Relaxed structures from a DFT study of an N dangling bond (backed by two Al and one Ga) near the interface of SiO2 on the polar faces of Al0.25Ga0.75N

They can include metastable forms and reference structures, such as a clean host or a free molecule. Learned potentials proposed many of the starting structures, and made any amorphous part.

A periodic cell (Al20Ga59H5N75O73Si33, net moment 1 μB), relaxed in HSE06:
265
Lattice="11.4786 0 0 -0.4415 11.4701 0 0.8757 -0.6175 24.9292" pbc="T T T"
N 8.491 7.169 0.49
N 2.307 8.824 0.456
N 4.628 11.058 0.593
N 9.402 4.153 0.689
N 3.296 5.709 0.725
N 0.165 6.431 0.707
N 5.422 7.922 0.694
N 6.239 4.885 0.751
N 1.888 0.424 0.882
N 7.225 1.895 0.881
N 1.037 3.388 0.86
N 7.764 10.307 0.87
N 10.376 1.151 0.955
N 4.135 2.689 0.955
N 10.764 9.546 1.031
Ga 10.286 7.681 1.218
Ga 4.099 9.293 1.219
Ga 3.752 0.845 1.319
Ga 11.155 4.688 1.345
Ga 8.027 5.399 1.254
Ga 1.922 7.025 1.272
Ga 7.214 8.499 1.319
Al 1.079 10.072 1.265
Ga 6.786 0.078 1.369
Ga 9.009 2.397 1.421
Ga 2.791 3.968 1.431
Al 5.019 6.165 1.381
Al 9.474 10.87 1.413
Al 0.598 1.656 1.477
Ga 5.909 3.164 1.507
N 8.035 5.448 3.242
N 10.273 7.713 3.211
N 4.11 9.224 3.222
N 1.114 9.986 3.2
N 6.772 0.088 3.314
N 3.731 0.855 3.291
N 0.63 1.645 3.335
N 11.17 4.689 3.289
N 5.007 6.216 3.281
N 1.974 7.01 3.257
N 7.159 8.479 3.264
N 9.437 10.802 3.304
N 8.972 2.409 3.361
N 5.91 3.205 3.417
N 2.81 3.996 3.364
Ga 10.782 9.506 3.84
Ga 1.955 0.328 3.878
Ga 10.324 1.124 3.927
Ga 4.123 2.654 3.95
Ga 9.392 4.212 3.929
Al 6.32 4.975 3.922
Al 3.263 5.748 3.91
Ga 0.167 6.48 3.874
Ga 8.512 7.219 3.895
Al 5.423 7.986 3.868
Al 2.387 8.757 3.881
Ga 7.661 10.272 3.913
Ga 4.573 11.017 3.923
Ga 7.209 1.873 3.974
Ga 1.032 3.438 3.95
N 1.94 0.34 5.823
N 6.326 4.974 5.817
N 3.234 5.756 5.812
N 0.187 6.453 5.848
N 8.523 7.246 5.846
N 5.415 8.026 5.778
N 2.405 8.738 5.808
N 10.775 9.513 5.796
N 10.319 1.113 5.862
N 7.191 1.84 5.907
N 4.114 2.649 5.888
N 0.996 3.446 5.879
N 9.441 4.216 5.874
N 7.623 10.308 5.871
N 4.597 11.007 5.886
Al 1.928 6.982 6.418
Ga 10.304 7.747 6.45
Al 4.143 9.253 6.447
Ga 1.054 10.031 6.444
Ga 9.433 10.78 6.439
Al 6.766 0.086 6.481
Ga 3.699 0.841 6.477
Ga 0.616 1.622 6.466
Ga 8.982 2.398 6.454
Ga 5.897 3.188 6.487
Ga 2.781 3.959 6.454
Al 11.184 4.698 6.451
Ga 8.08 5.465 6.515
Ga 5.012 6.248 6.499
Ga 7.175 8.507 6.492
N 11.183 4.667 8.334
N 1.931 6.961 8.322
N 6.76 0.107 8.377
N 3.672 0.884 8.432
N 0.649 1.578 8.409
N 8.977 2.385 8.372
N 5.865 3.229 8.441
N 2.811 3.919 8.388
N 10.276 7.771 8.398
N 4.179 9.231 8.361
N 1.065 10.093 8.411
N 9.439 10.766 8.376
N 8.035 5.444 8.466
N 5.061 6.246 8.492
N 7.134 8.481 8.457
Al 4.117 2.677 8.936
Ga 0.117 6.464 8.93
Ga 2.382 8.762 8.907
Al 1.954 0.368 9.035
Ga 10.309 1.101 8.963
Ga 7.208 1.909 9.016
Ga 1.032 3.39 9.029
Ga 9.415 4.165 9.012
Ga 3.278 5.684 9.025
Ga 7.659 10.282 8.993
Ga 4.562 11.04 9.018
Al 6.32 4.952 9.133
Ga 8.514 7.24 9.097
Al 5.423 8.008 9.146
Ga 10.776 9.537 9.065
N 4.086 2.724 10.774
N 2.358 8.689 10.843
N 10.298 1.116 10.865
N 9.432 4.106 10.922
N 0.154 6.488 10.853
N 7.693 10.292 10.911
N 1.987 0.385 10.986
N 7.253 1.914 10.965
N 0.99 3.309 10.974
N 3.203 5.723 11.008
N 8.534 7.243 11.038
N 4.53 11.021 11.008
N 6.313 4.931 11.095
N 5.342 8.079 11.136
N 10.824 9.579 11.064
Al 1.875 6.953 11.16
Ga 6.793 0.113 11.511
Ga 3.795 0.994 11.474
Al 0.545 1.539 11.543
Al 9.022 2.369 11.54
Ga 11.196 4.673 11.513
Ga 9.431 10.832 11.529
Ga 5.82 3.081 11.574
Ga 2.746 3.891 11.643
Ga 1.171 10.048 11.55
Ga 8.161 5.407 11.657
Ga 10.331 7.738 11.727
Ga 7.218 8.543 11.675
Al 3.94 9.333 11.651
Ga 4.971 6.218 11.793
O 5.081 2.006 13.035
O 2.695 9.718 13.107
O 11.712 0.944 13.157
O 9.317 2.136 13.23
H 2.8 3.783 13.166
O 11.38 5.149 13.248
H 10.541 7.852 13.246
O 6.934 -0.069 13.28
O 8.695 5.258 13.372
O 7.526 8.923 13.442
O 4.973 6.062 13.622
O 9.08 11.045 13.716
Si 10.299 1.083 13.938
Si 7.497 10.414 14.027
Si 10.083 5.239 14.182
Si 5.21 2.281 14.645
O 3.275 7.698 14.667
Si 3.008 9.278 14.69
O 6.382 3.422 14.787
O 4.386 10.056 14.93
Si 4.143 6.357 14.969
O 3.737 2.715 15.157
O 10.17 4.003 15.214
O 3.005 5.223 15.237
O 10.092 6.549 15.171
O 10.635 1.46 15.47
O 6.924 10.481 15.55
O 5.62 1.022 15.556
O 1.162 3.231 15.682
Si 2.693 3.748 15.824
O 1.88 9.554 15.818
O 7.756 5.586 15.9
Si 5.381 10.925 15.857
Si 11.075 2.949 15.999
Si 7.127 4.073 16.078
O 5.054 6.565 16.334
Si 8.951 6.663 16.29
O 8.644 8.259 16.529
O 8.146 3.011 16.741
O 10.923 9.65 16.659
O 5.939 4.264 17.166
Si 0.973 9.395 17.168
O 2.967 3.799 17.394
Si 9.475 9.386 17.359
O 4.911 10.581 17.356
O 10.631 3.048 17.565
O 8.611 10.734 17.637
Si 5.595 5.761 17.67
O 9.47 6.173 17.743
O 1.09 7.942 17.923
Si 9.079 2.964 18.074
O 1.436 10.54 18.238
O 6.925 6.275 18.496
O 4.391 5.639 18.729
Si 3.134 4.614 18.754
Si 5.382 -0.452 18.911
O 8.886 1.586 18.87
Si 8.436 5.775 18.924
O 9.878 8.91 18.858
Si 8.478 0.038 18.964
O 1.834 5.548 18.993
O 4.497 0.896 19.115
O 8.595 4.164 19.066
O 6.908 -0.069 19.186
Si 1.389 7.073 19.287
Si 1.688 -0.368 19.76
O 3.402 3.432 19.81
O 4.448 9.739 19.799
O 2.108 1.179 19.96
O 2.612 7.819 20.031
Si 3.592 1.854 20.076
Si 9.959 9.843 20.188
O 11.196 10.87 20.183
O 8.913 6.499 20.282
O 11.58 6.902 20.276
O 8.669 10.79 20.272
Si 3.269 9.117 20.729
O 2.143 10.273 20.814
Si 10.187 7.132 21.058
O 10.045 8.725 21.331
O 4.342 1.881 21.503
O 5.817 -0.251 22.096
O 3.628 8.69 22.261
Si 5.246 1.15 22.598
O 10.093 6.459 22.561
O 5.366 4.203 23.227
O 1.582 7.282 23.246
O 6.146 8.632 23.178
O 11.477 4.274 23.289
O 6.425 1.938 23.388
O 10.218 1.903 23.392
O 8.783 4.083 23.389
O 2.769 4.679 23.355
O 7.401 6.249 23.405
O 1.552 0.86 23.509
O 4.68 6.609 23.549
Ga 6.048 10.374 23.529
O 8.241 -0.577 23.573
O 8.726 8.323 23.577
Si 2.694 8.37 23.569
O 4.13 0.623 23.729
Ga 7.021 3.711 23.73
Ga 1.207 5.55 23.682
Si 8.956 6.741 23.679
O 1.984 9.839 23.746
Si 10.213 3.449 23.801
Si 6.153 7.229 23.847
O 10.377 10.31 23.777
Ga 11.292 0.581 23.907
Si 4.215 5.072 23.852
Si 8.877 9.834 24.042
Si 2.717 -0.069 24.053
H 8.068 1.245 24.787
H 1.942 2.748 24.766
H 5.112 2.108 24.872

A periodic cell (Al20Ga59H5N75O73Si33, charge -1), relaxed in HSE06:
265
Lattice="11.4786 0 0 -0.4415 11.4701 0 0.8757 -0.6175 24.9292" pbc="T T T"
N 8.49 7.183 0.494
N 2.292 8.838 0.453
N 4.616 11.06 0.612
N 9.4 4.159 0.7
N 3.292 5.714 0.741
N 0.159 6.443 0.723
N 5.421 7.933 0.704
N 6.239 4.893 0.761
N 1.882 0.409 0.886
N 10.366 1.129 0.948
N 7.221 1.905 0.887
N 1.029 3.389 0.876
N 7.787 10.324 0.857
N 4.131 2.693 0.977
N 10.764 9.562 1.08
Ga 10.316 7.775 1.217
Ga 4.078 9.296 1.222
Ga 3.735 0.842 1.331
Ga 8.032 5.419 1.255
Ga 1.911 7.041 1.275
Ga 7.23 8.518 1.313
Al 1.001 10.05 1.298
Ga 6.799 0.078 1.355
Ga 9.014 2.387 1.415
Ga 2.782 3.972 1.441
Ga 11.15 4.704 1.353
Al 5.018 6.175 1.386
Al 9.523 10.816 1.442
Al 0.587 1.642 1.471
Ga 5.908 3.17 1.514
N 8.026 5.448 3.249
N 10.264 7.675 3.248
N 4.114 9.223 3.231
N 1.154 9.999 3.247
N 6.764 0.091 3.311
N 3.729 0.863 3.305
N 0.625 1.642 3.338
N 11.169 4.684 3.301
N 5.004 6.218 3.289
N 1.972 7.014 3.269
N 7.16 8.484 3.266
N 9.408 10.825 3.344
N 8.967 2.415 3.362
N 5.906 3.208 3.427
N 2.806 3.999 3.377
Ga 10.782 9.5 3.735
Ga 1.954 0.327 3.885
Ga 10.315 1.127 3.93
Ga 1.026 3.433 3.947
Ga 9.386 4.216 3.924
Al 6.318 4.977 3.922
Al 3.258 5.753 3.911
Ga 0.16 6.479 3.881
Ga 8.514 7.219 3.896
Al 5.428 7.989 3.863
Al 2.392 8.759 3.894
Ga 7.654 10.279 3.916
Ga 4.569 11.019 3.916
Ga 7.207 1.872 3.967
Ga 4.121 2.658 3.95
N 1.937 0.347 5.838
N 6.322 4.973 5.822
N 3.232 5.755 5.82
N 5.412 8.025 5.781
N 2.408 8.732 5.827
N 10.771 9.513 5.768
N 10.315 1.121 5.873
N 7.186 1.84 5.908
N 4.112 2.65 5.895
N 0.993 3.446 5.884
N 9.436 4.218 5.877
N 0.189 6.447 5.865
N 8.512 7.245 5.857
N 7.612 10.308 5.882
N 4.593 11.008 5.89
Ga 8.977 2.4 6.449
Ga 2.777 3.959 6.45
Al 11.18 4.697 6.448
Al 1.926 6.979 6.422
Ga 10.302 7.755 6.423
Al 4.141 9.253 6.444
Ga 1.039 10.027 6.417
Ga 9.435 10.773 6.41
Al 6.761 0.087 6.477
Ga 3.696 0.84 6.473
Ga 0.611 1.625 6.462
Ga 5.894 3.188 6.483
Ga 8.077 5.466 6.513
Ga 5.01 6.249 6.494
Ga 7.171 8.507 6.489
N 11.177 4.663 8.336
N 1.928 6.957 8.333
N 6.754 0.109 8.377
N 3.669 0.883 8.436
N 0.642 1.58 8.411
N 8.97 2.386 8.373
N 5.86 3.228 8.443
N 2.807 3.918 8.391
N 10.269 7.768 8.387
N 4.177 9.229 8.362
N 1.057 10.09 8.403
N 9.431 10.767 8.364
N 8.03 5.441 8.47
N 5.059 6.245 8.496
N 7.127 8.48 8.461
Ga 10.301 1.099 8.948
Al 4.113 2.676 8.932
Ga 0.106 6.463 8.916
Ga 2.377 8.765 8.891
Al 1.944 0.365 9.012
Ga 7.202 1.909 9.011
Ga 1.027 3.39 9.024
Ga 9.41 4.164 9.008
Ga 3.278 5.68 9.021
Ga 10.765 9.533 9.038
Ga 7.654 10.282 8.98
Ga 4.559 11.036 9.01
Al 6.317 4.951 9.131
Ga 8.509 7.239 9.088
Al 5.419 8.006 9.144
N 4.081 2.719 10.775
N 0.146 6.487 10.845
N 2.352 8.692 10.835
N 10.291 1.115 10.857
N 9.428 4.104 10.923
N 7.684 10.291 10.903
N 1.973 0.38 10.971
N 7.249 1.912 10.962
N 0.987 3.308 10.973
N 3.199 5.721 11.011
N 8.528 7.239 11.034
N 10.808 9.573 11.046
N 4.524 11.016 11.004
N 6.309 4.929 11.097
Al 1.869 6.953 11.134
N 5.337 8.076 11.138
Ga 3.779 0.981 11.437
Ga 6.786 0.112 11.505
Al 0.537 1.539 11.53
Al 9.016 2.366 11.534
Ga 11.193 4.674 11.506
Ga 1.15 10.042 11.501
Ga 9.422 10.83 11.505
Ga 5.817 3.077 11.575
Ga 2.742 3.889 11.643
Ga 8.157 5.405 11.654
Ga 10.324 7.735 11.717
Ga 7.213 8.541 11.667
Al 3.934 9.328 11.655
Ga 4.968 6.216 11.792
O 5.106 2.019 13.04
O 11.711 0.952 13.149
O 2.735 9.688 13.113
O 9.313 2.136 13.226
H 2.798 3.779 13.167
O 11.381 5.149 13.243
H 10.536 7.854 13.235
O 6.932 -0.078 13.275
O 8.696 5.26 13.373
O 7.53 8.919 13.435
O 4.979 6.066 13.624
O 9.082 11.045 13.711
Si 10.298 1.083 13.928
Si 7.502 10.411 14.018
Si 10.085 5.24 14.179
Si 5.228 2.281 14.647
O 3.292 7.691 14.715
Si 3.025 9.27 14.699
O 6.392 3.427 14.802
Si 4.158 6.346 14.979
O 4.394 10.056 14.96
O 3.75 2.701 15.158
O 10.181 4.004 15.212
O 3.019 5.211 15.237
O 10.096 6.548 15.171
O 10.639 1.459 15.461
O 6.939 10.479 15.545
O 5.641 1.023 15.56
O 1.174 3.222 15.677
Si 2.705 3.736 15.822
O 1.874 9.552 15.804
O 7.769 5.576 15.911
Si 5.401 10.927 15.868
Si 11.085 2.945 15.992
Si 7.144 4.064 16.093
O 5.076 6.537 16.342
Si 8.96 6.659 16.296
O 8.646 8.252 16.534
O 8.167 2.997 16.742
O 10.917 9.653 16.655
O 5.964 4.244 17.191
Si 0.97 9.393 17.157
O 2.982 3.787 17.39
Si 9.473 9.385 17.364
O 4.953 10.587 17.372
O 10.649 3.041 17.561
O 8.601 10.727 17.645
Si 5.611 5.742 17.685
O 9.485 6.168 17.746
O 1.078 7.939 17.912
Si 9.1 2.953 18.076
O 1.443 10.542 18.218
O 6.94 6.264 18.507
O 4.401 5.622 18.736
Si 3.137 4.605 18.752
Si 5.399 -0.454 18.93
O 8.913 1.577 18.875
Si 8.454 5.767 18.931
O 9.88 8.907 18.857
Si 8.488 0.033 18.981
O 1.837 5.543 18.964
O 4.502 0.888 19.118
O 8.615 4.154 19.063
O 6.919 -0.052 19.217
Si 1.392 7.067 19.275
Si 1.701 -0.38 19.749
O 3.394 3.423 19.807
O 4.47 9.726 19.799
O 2.116 1.167 19.958
O 2.628 7.809 19.992
Si 3.597 1.847 20.083
Si 9.973 9.835 20.195
O 11.206 10.863 20.162
O 8.931 6.486 20.285
O 11.591 6.884 20.271
O 8.682 10.781 20.281
Si 3.285 9.094 20.724
O 2.158 10.25 20.785
Si 10.204 7.118 21.07
O 10.068 8.71 21.322
O 4.354 1.888 21.5
O 5.772 -0.26 22.122
O 3.635 8.637 22.239
Si 5.244 1.162 22.617
O 10.092 6.464 22.571
O 1.58 7.294 23.23
O 6.131 8.631 23.178
O 5.353 4.182 23.251
O 11.473 4.299 23.298
O 6.445 1.941 23.376
O 10.228 1.927 23.397
O 8.78 4.089 23.394
O 2.762 4.692 23.368
O 7.406 6.261 23.41
O 1.555 0.888 23.535
O 8.186 -0.566 23.615
O 4.692 6.597 23.559
O 8.719 8.345 23.566
Si 2.684 8.387 23.564
Ga 6.011 10.366 23.557
O 10.309 10.381 23.576
Ga 7.022 3.716 23.744
Ga 1.203 5.574 23.708
Si 8.959 6.767 23.694
O 2.047 9.885 23.652
O 4.122 0.688 23.756
Si 10.214 3.466 23.813
Ga 11.288 0.584 23.904
Si 4.21 5.071 23.87
Si 6.155 7.233 23.859
Si 8.876 9.866 24.019
Si 2.721 -0.051 24.062
H 8.059 1.254 24.793
H 1.933 2.747 24.782
H 5.092 2.109 24.893

A periodic cell (Al20Ga59H5N75O73Si33, charge +1), relaxed in HSE06:
265
Lattice="11.4786 0 0 -0.4415 11.4701 0 0.8757 -0.6175 24.9292" pbc="T T T"
N 8.489 7.161 0.488
N 2.312 8.814 0.461
N 4.635 11.056 0.583
N 9.402 4.149 0.687
N 6.239 4.88 0.745
N 3.298 5.707 0.716
N 0.165 6.427 0.699
N 5.421 7.915 0.688
N 1.89 0.434 0.884
N 7.227 1.889 0.881
N 4.135 2.687 0.943
N 1.041 3.392 0.851
N 7.749 10.294 0.888
N 10.382 1.166 0.969
N 10.755 9.536 1.079
Ga 10.277 7.655 1.191
Ga 4.108 9.292 1.214
Al 1.094 10.081 1.234
Ga 3.761 0.845 1.309
Ga 11.155 4.682 1.338
Ga 8.023 5.388 1.251
Ga 1.927 7.017 1.267
Ga 7.203 8.485 1.321
Ga 6.778 0.078 1.378
Ga 9.004 2.402 1.427
Ga 2.796 3.967 1.423
Al 5.019 6.16 1.376
Al 9.461 10.886 1.388
Al 0.606 1.666 1.479
Ga 5.908 3.16 1.502
N 8.038 5.449 3.238
N 10.281 7.732 3.203
N 4.11 9.226 3.216
N 1.103 9.989 3.186
N 6.773 0.089 3.317
N 3.734 0.854 3.283
N 0.633 1.652 3.336
N 11.171 4.694 3.283
N 5.009 6.216 3.275
N 1.977 7.009 3.25
N 7.156 8.477 3.264
N 9.444 10.802 3.297
N 8.972 2.412 3.363
N 5.912 3.204 3.412
N 2.813 3.997 3.356
Ga 1.959 0.341 3.873
Ga 10.328 1.136 3.923
Ga 4.126 2.656 3.948
Ga 9.394 4.215 3.93
Al 6.32 4.974 3.92
Al 3.269 5.745 3.908
Ga 0.182 6.478 3.868
Ga 8.5 7.219 3.89
Al 5.418 7.984 3.869
Al 2.392 8.753 3.874
Ga 10.786 9.52 3.855
Ga 7.656 10.271 3.911
Ga 4.572 11.018 3.926
Ga 7.208 1.875 3.978
Ga 1.039 3.447 3.95
N 1.941 0.339 5.818
N 6.329 4.976 5.813
N 3.236 5.758 5.807
N 0.186 6.458 5.839
N 8.533 7.25 5.838
N 5.417 8.028 5.776
N 2.405 8.743 5.799
N 10.778 9.516 5.8
N 10.321 1.11 5.859
N 7.192 1.842 5.907
N 4.116 2.651 5.883
N 0.998 3.448 5.876
N 9.445 4.217 5.872
N 7.63 10.311 5.867
N 4.6 11.009 5.885
Al 1.933 6.986 6.415
Ga 9.435 10.78 6.449
Al 6.767 0.088 6.484
Ga 3.704 0.843 6.48
Ga 0.62 1.624 6.466
Ga 8.982 2.399 6.455
Ga 5.898 3.191 6.489
Ga 2.785 3.962 6.455
Al 11.186 4.699 6.45
Ga 8.082 5.464 6.513
Ga 5.014 6.249 6.501
Ga 10.309 7.75 6.458
Ga 7.176 8.51 6.492
Al 4.145 9.256 6.45
Ga 1.059 10.032 6.454
N 11.188 4.673 8.332
N 1.932 6.966 8.316
N 6.764 0.107 8.376
N 3.675 0.887 8.43
N 0.653 1.578 8.409
N 8.982 2.385 8.371
N 5.869 3.23 8.439
N 2.813 3.922 8.387
N 10.281 7.775 8.401
N 4.18 9.233 8.36
N 1.069 10.095 8.415
N 9.444 10.767 8.38
N 8.039 5.448 8.462
N 5.064 6.249 8.49
N 7.14 8.483 8.454
Al 4.12 2.679 8.937
Ga 0.123 6.468 8.935
Ga 2.385 8.764 8.916
Al 1.961 0.37 9.047
Ga 10.312 1.101 8.971
Ga 7.21 1.911 9.019
Ga 1.036 3.394 9.028
Ga 9.419 4.168 9.011
Ga 3.28 5.689 9.025
Ga 7.663 10.285 9.001
Ga 4.564 11.042 9.025
Al 6.322 4.954 9.134
Ga 8.517 7.243 9.1
Al 5.425 8.01 9.147
Ga 10.783 9.541 9.079
N 4.088 2.728 10.773
N 2.362 8.69 10.849
N 10.302 1.116 10.869
N 9.434 4.108 10.918
N 0.158 6.491 10.856
N 7.699 10.293 10.914
N 1.996 0.389 10.994
N 7.256 1.917 10.966
N 0.991 3.31 10.973
N 3.204 5.725 11.007
N 8.536 7.245 11.039
N 4.533 11.025 11.009
N 6.315 4.934 11.091
N 5.346 8.082 11.135
N 10.832 9.582 11.078
Al 1.878 6.956 11.177
Ga 6.797 0.114 11.514
Ga 3.806 1.003 11.501
Al 9.025 2.37 11.543
Ga 11.195 4.674 11.516
Al 0.55 1.536 11.55
Ga 5.824 3.083 11.576
Ga 2.75 3.895 11.63
Ga 1.184 10.054 11.58
Ga 9.434 10.835 11.552
Ga 8.16 5.407 11.658
Ga 10.333 7.74 11.724
Ga 7.219 8.547 11.681
Al 3.944 9.337 11.654
Ga 4.976 6.22 11.796
O 5.066 1.996 13.028
O 2.677 9.737 13.106
O 11.713 0.938 13.161
O 9.325 2.14 13.231
H 2.786 3.781 13.16
O 11.378 5.153 13.247
O 6.937 -0.064 13.282
H 10.536 7.845 13.25
O 8.694 5.247 13.368
O 7.528 8.926 13.445
O 4.97 6.054 13.619
O 9.08 11.047 13.711
Si 10.301 1.086 13.944
Si 7.494 10.416 14.033
Si 10.079 5.237 14.184
Si 5.198 2.277 14.644
O 3.263 7.698 14.631
Si 3 9.278 14.687
O 6.374 3.414 14.777
O 4.387 10.044 14.917
Si 4.131 6.36 14.961
O 3.725 2.721 15.145
O 10.167 4.004 15.217
O 2.993 5.226 15.228
O 10.082 6.554 15.161
O 10.633 1.461 15.475
O 5.598 1.015 15.552
O 6.917 10.484 15.553
O 1.156 3.233 15.688
Si 2.684 3.753 15.826
O 1.886 9.551 15.827
O 7.748 5.589 15.887
Si 5.369 10.919 15.854
Si 11.069 2.951 16.007
Si 7.117 4.077 16.068
O 5.036 6.577 16.327
Si 8.942 6.665 16.284
O 8.642 8.262 16.526
O 8.135 3.018 16.737
O 10.927 9.643 16.663
O 5.923 4.274 17.148
Si 0.976 9.393 17.176
O 2.965 3.808 17.393
Si 9.476 9.385 17.359
O 4.889 10.575 17.35
O 10.619 3.049 17.57
O 8.618 10.736 17.635
Si 5.586 5.771 17.66
O 9.463 6.172 17.736
O 1.1 7.941 17.932
Si 9.065 2.967 18.073
O 1.433 10.537 18.25
O 6.918 6.282 18.485
O 4.388 5.647 18.726
Si 3.135 4.618 18.756
Si 5.373 -0.454 18.903
O 8.867 1.589 18.868
Si 8.426 5.779 18.917
O 9.877 8.908 18.86
Si 8.472 0.038 18.956
O 1.835 5.547 19.01
O 4.496 0.898 19.114
O 8.582 4.168 19.066
O 6.901 -0.084 19.171
Si 1.391 7.073 19.296
Si 1.68 -0.363 19.767
O 3.41 3.434 19.81
O 4.434 9.746 19.805
O 2.105 1.183 19.963
Si 3.589 1.856 20.072
O 2.603 7.82 20.06
Si 9.951 9.846 20.185
O 11.188 10.874 20.195
O 8.903 6.506 20.276
O 11.575 6.908 20.279
O 8.661 10.793 20.27
Si 3.258 9.129 20.736
O 2.13 10.281 20.834
Si 10.179 7.138 21.048
O 10.036 8.732 21.338
O 4.334 1.873 21.506
O 5.854 -0.244 22.083
O 3.618 8.723 22.282
Si 5.248 1.141 22.588
O 10.095 6.451 22.553
O 5.372 4.211 23.216
O 6.158 8.634 23.179
O 11.48 4.251 23.288
O 2.771 4.672 23.35
O 1.581 7.273 23.254
O 6.412 1.934 23.4
O 10.209 1.88 23.403
O 8.785 4.075 23.387
O 7.399 6.241 23.402
O 1.548 0.838 23.497
O 4.672 6.616 23.543
Ga 6.079 10.379 23.513
O 8.735 8.307 23.584
Si 2.696 8.358 23.576
O 7.845 10.883 23.56
O 4.135 0.578 23.713
Ga 7.02 3.706 23.72
Ga 1.206 5.535 23.661
Si 8.955 6.721 23.668
Si 10.212 3.434 23.798
Si 4.217 5.073 23.841
Si 6.152 7.226 23.839
O 1.949 9.811 23.811
Ga 11.296 0.575 23.924
O 10.417 10.263 23.919
Si 2.715 -0.082 24.051
Si 8.88 9.804 24.07
H 8.073 1.243 24.787
H 1.946 2.753 24.757
H 5.124 2.107 24.86
